Relaxed crystal structures

BI3 (P63/m), relaxed in r2SCAN+D4:
{"group": "P6_3/m", "cell": {"a": 7.066, "c": 7.345}, "sites": [["B", "2c", "1/3", "2/3", 0.25], ["I", "6h", 0.0435, 0.3573, 0.25]]}

CH3BF2 (P21/m), relaxed in r2SCAN+D4:
{"group": "P2_1/m", "cell": {"a": 5.529, "b": 5.608, "c": 5.502, "beta": 122.25}, "sites": [["B", "2e", -0.1777, 0.25, -0.0215], ["C", "2e", -0.1955, 0.25, 0.2489], ["F", "2e", 0.0709, 0.25, -0.0089], ["F", "2e", -0.408, 0.25, -0.2859], ["H", "2e", 0.0137, 0.25, 0.4471], ["H", "4f", -0.3146, 0.095, 0.2494]]}

B2H5Cl (P21), relaxed in r2SCAN+D4:
{"group": "P2_1", "cell": {"a": 5.774, "b": 7.299, "c": 5.085, "beta": 107.96}, "sites": [["B", "2a", -0.1301, 0.042, 0.2948], ["B", "2a", -0.4083, -0.0099, 0.3457], ["Cl", "2a", -0.1173, 0.2136, 0.0502], ["H", "2a", 0.0539, -0.0317, 0.4196], ["H", "2a", -0.4125, -0.1231, 0.5118], ["H", "2a", -0.582, 0.0724, 0.2132], ["H", "2a", -0.2361, 0.1046, 0.4736], ["H", "2a", -0.2979, -0.084, 0.1823]]}

B2H5Cl (P21/m), relaxed in r2SCAN+D4:
{"group": "P2_1/m", "cell": {"a": 7.377, "b": 6.012, "c": 5.484, "beta": 130.3}, "sites": [["B", "2e", 0.2771, 0.25, -0.072], ["B", "2e", -0.0291, 0.25, -0.2858], ["Cl", "2e", 0.3835, 0.25, -0.2855], ["H", "2e", 0.4173, 0.25, 0.2102], ["H", "2e", -0.1555, 0.25, -0.5689], ["H", "2e", -0.101, 0.25, -0.1448], ["H", "4f", 0.122, 0.0859, -0.1695]]}
